Relaxed structures from a DFT study of an O vacancy near the interface of amorphous Al2O3 on amorphous InGaZnO4

They can include metastable forms and reference structures, such as a clean host or a free molecule. Learned potentials proposed many of the starting structures, and made any amorphous part.

A reaction's end (Al52Ga20HIn20O157Zn20, charge +1), relaxed in HSE06:
270
Lattice="11 0 0 0 11 0 0 0 25.6374" pbc="T T T"
Ga 8.388 3.774 0.132
O 7.23 9.412 0.442
In 2.601 3.886 0.483
O 5.653 7.047 0.532
Zn 6.689 0.189 0.682
Zn 3.593 0.519 0.731
O 1.268 7.709 0.827
O 9.078 5.379 0.924
Ga 5.65 5.207 1.091
In 3.62 7.473 1.083
O 5.758 3.192 1.154
In 9.056 8.799 1.222
O 3.792 5.363 1.343
In 0.053 6.061 1.316
O 0.214 0.779 1.508
O 3.251 9.667 1.523
O 8.978 2.755 1.559
Zn 10.901 2.78 1.58
O 2.938 2.18 1.652
Zn 1.367 9.584 1.728
O 5.357 0.36 2.119
O 0.838 4.322 2.26
Ga 5.747 2.082 2.568
O 9.584 7.304 2.702
O 8.718 10.376 2.678
Zn 8.431 5.608 2.809
O 6.391 5.538 2.85
Ga 10.317 0.191 3.009
O 4.376 7.698 3.077
O 0.393 9.629 3.418
In 4.292 9.866 3.41
Ga 2.86 1.98 3.457
Zn 8.774 2.762 3.489
O 1.131 6.673 3.503
O 7.1 1.859 3.782
O 4.591 2.661 3.903
Zn 5.009 4.686 4.035
Ga 1.344 4.802 3.981
Ga 10.775 7.866 3.977
O 2.876 0.274 4.07
O 9.177 4.473 4.235
O 10.107 1.468 4.283
Zn 2.938 7.074 4.265
In 6.097 7.385 4.325
O 6.102 9.462 4.34
O 1.7 2.939 4.449
In 7.593 10.882 4.474
O 3.193 5.155 4.562
Zn 1.593 10.087 4.97
O 3 8.775 5.137
O 7.889 6.969 5.195
Ga 5.696 2.342 5.529
O 6.17 4.142 5.541
Zn 0.063 2.684 5.605
O 0.787 4.833 5.825
O 10.752 8.043 5.756
In 8.232 5.021 5.949
O 8.924 10.136 5.886
O 6.671 0.919 6.115
O 5.07 6.789 6.094
In 2.723 3.928 6.316
O 4.098 2.222 6.553
Zn 0.323 6.439 6.743
In 8.767 8.205 6.733
O 0.988 10.639 6.754
In 3.936 8.251 6.949
Zn 2.737 0.825 7.09
O 9.714 2.439 7.106
In 9.944 0.337 7.215
O 1.44 2.454 7.173
Zn 5.603 5.33 7.371
O 9.456 6.233 7.395
O 4.226 10.324 7.362
O 1.846 7.535 7.609
O 7.438 4.426 7.785
Ga 0.929 9.128 7.842
In 6.386 10.809 7.832
O 3.932 4.432 7.938
O 7.042 8.795 7.862
In 8.027 2.551 8.526
Ga 4.33 2.674 8.505
O 10.199 8.912 8.46
O 8.35 0.366 8.586
O 6.014 1.901 8.66
In 0.223 3.023 8.768
Zn 8.552 5.517 9.009
O 3.278 1.129 9.082
O 4.224 8.268 9.075
Ga 3.87 10.156 9.249
O 10.868 0.97 9.319
O 5.893 6.038 9.281
O 1.973 9.682 9.339
O 9.451 3.813 9.624
Zn 2.263 7.529 9.596
In 6.301 8.072 9.651
Zn 1.592 0.474 9.998
O 1.605 3.89 10.02
O 5.609 10.421 9.959
Ga 9.985 7.96 10.078
O 8.323 7.08 10.208
O 4.463 3.388 10.355
Ga 4.684 5.246 10.387
O 0.461 6.943 10.407
In 9.313 0.255 10.553
Zn 5.968 1.44 10.581
O 7.905 1.802 10.723
O 3.186 6.362 10.803
Ga 2.808 2.996 11.168
O 9.741 9.377 11.291
O 2.065 1.387 11.597
In 1.193 5.341 11.618
In 9.143 3.118 11.698
O 3.414 9.326 11.821
O 5.404 5.894 12.041
Zn 7.501 6.387 11.984
Ga 4.22 7.484 11.994
O 5.926 8.414 11.979
Zn 5.08 10.315 12.23
O 5.179 1.234 12.295
O 10.942 3.713 12.311
O 10.08 1.041 12.482
O 2.805 4.184 12.542
O 8.09 4.671 12.483
Ga 0.882 1.244 12.967
Ga 9.818 8.931 13.091
O 8.312 7.795 13.254
Ga 2.313 9.136 13.306
Zn 4.333 4.843 13.444
O 0.562 8.294 13.412
O 3.252 7.37 13.526
Ga 5.956 2.022 13.709
O 0.625 5.62 13.664
O 7.817 2.216 13.793
Ga 6.692 8.469 13.796
O 1.513 10.764 13.867
O 5.872 3.824 14.053
Al 0.048 4.02 14.105
Al 7.728 4.097 14.107
O 6.292 10.224 14.057
O 0.785 2.403 14.353
O 9.534 10.022 14.545
Al 0.675 7.009 14.643
In 9.319 1.135 14.798
O 9.416 3.855 14.878
O 7.445 5.614 15.069
O 3.089 9.259 15.106
O 5.739 7.633 15.238
O 4.124 5.71 15.344
Al 3.642 7.533 15.324
O 5.349 1.469 15.402
O 10.211 7.285 15.569
Al 1.911 10.465 15.615
Al 6.218 10.951 15.664
O 3.056 3.4 15.79
O 1.979 6.797 15.767
Al 5.816 5.725 15.853
O 0.673 4.272 16.035
Al 8.662 6.522 16.027
Al 9.83 9.022 16.001
Al 1.371 2.527 16.078
Al 2.454 5.058 16.063
O 7.858 0.344 16.227
O 2.205 1.01 16.306
O 8.2 8.282 16.336
Al 4.601 2.795 16.396
O 0.447 9.709 16.38
O 10.499 1.921 16.53
Al 9.792 3.623 16.705
O 5.741 4.14 16.81
O 5.553 9.779 16.785
Al 6.526 8.245 16.925
O 8.942 5.202 17.193
O 8.072 2.86 17.255
O 3.972 7.703 17.265
O 6.661 6.419 17.389
Al 7.3 4.389 17.632
O 2.72 10.195 17.71
Al 7.913 1.198 17.773
O 2.509 5.231 17.832
Al 4.189 9.356 17.803
O 4.269 1.956 17.901
Al 2.619 1.077 18.133
O 1.524 2.62 18.055
Al 0.983 9.621 18.093
Al 2.729 6.906 18.272
O 1.375 7.969 18.539
O 6.492 0.569 18.633
Al 10.882 1.841 18.649
O 10.303 3.564 18.565
O 10.218 9.132 18.605
Al 1.163 4.339 18.653
O 6.781 8.536 18.699
O 0.866 0.264 18.839
O 9.321 0.869 18.782
O 0.124 5.764 18.951
Al 7.248 6.834 19.134
Al 9.476 5.093 19.342
Al 10.716 7.468 19.287
Al 5.101 1.526 19.422
O 7.526 4.764 19.357
O 8.969 6.873 19.376
O 4.593 9.396 19.581
Al 9.517 10.355 19.659
Al 6.419 10.01 19.758
O 3.369 0.891 19.874
O 3.499 6.783 19.873
O 1.936 4.276 20.311
O 5.981 6.419 20.307
O 5.977 2.85 20.361
O 0.471 1.983 20.489
O 8.027 10.204 20.497
Al 4.892 7.805 20.632
Al 1.001 0.266 20.721
Al 6.151 4.67 20.747
O 2.06 9.79 20.776
O 5.621 0.386 20.883
Al 3.755 10.446 20.917
Al 3.001 5.515 20.988
O 0.145 7.507 21
O 10.47 10.439 21.093
O 9.734 4.859 21.157
O 6.242 8.803 21.4
Al 1.339 3.098 21.482
O 4.408 4.596 21.574
Al 1.727 8.193 21.647
Al 6.543 1.744 21.69
O 3.684 8.352 21.892
Al 0.135 5.914 21.98
O 1.957 6.377 22.104
Al 7.639 9.585 22.089
O 8.239 2.217 22.197
Al 8.769 3.953 22.335
O 7.186 4.79 22.268
O 2.735 2.497 22.447
O 1.073 0.455 22.558
O 0.594 4.147 22.658
O 3.888 10.944 22.709
Al 10.693 10.235 22.841
Al 4.169 3.419 22.877
O 9.104 9.103 22.983
O 7.107 0.068 23.064
O 5.617 2.403 23.053
O 0.873 8.825 23.18
Al 2.547 0.927 23.281
O 5.151 6.451 23.419
O 10.348 6.367 23.522
Al 4.289 7.907 23.463
Al 8.413 1.258 23.738
Al 6.645 5.709 23.694
Al 5.373 10.84 23.662
Al 9.285 7.624 23.926
O 9.966 0.467 24.096
O 9.295 3.856 24.06
O 5.452 9.123 24.097
O 7.622 7.148 24.196
Al 0.066 4.142 24.313
O 4.098 3.525 24.637
O 3.087 7.996 24.699
Al 1.419 8.384 24.789
O 2.225 0.776 24.956
Al 5.737 2.666 24.98
O 5.175 0.832 25.108
O 7.506 1.948 25.088
O 6.694 4.559 25.075
Al 6.485 8.163 25.161
Al 0.453 0.866 25.311
O 0.403 2.656 25.253
O 1.101 5.138 25.326
O 0.595 9.933 25.433
H 10.684 9.573 25.546
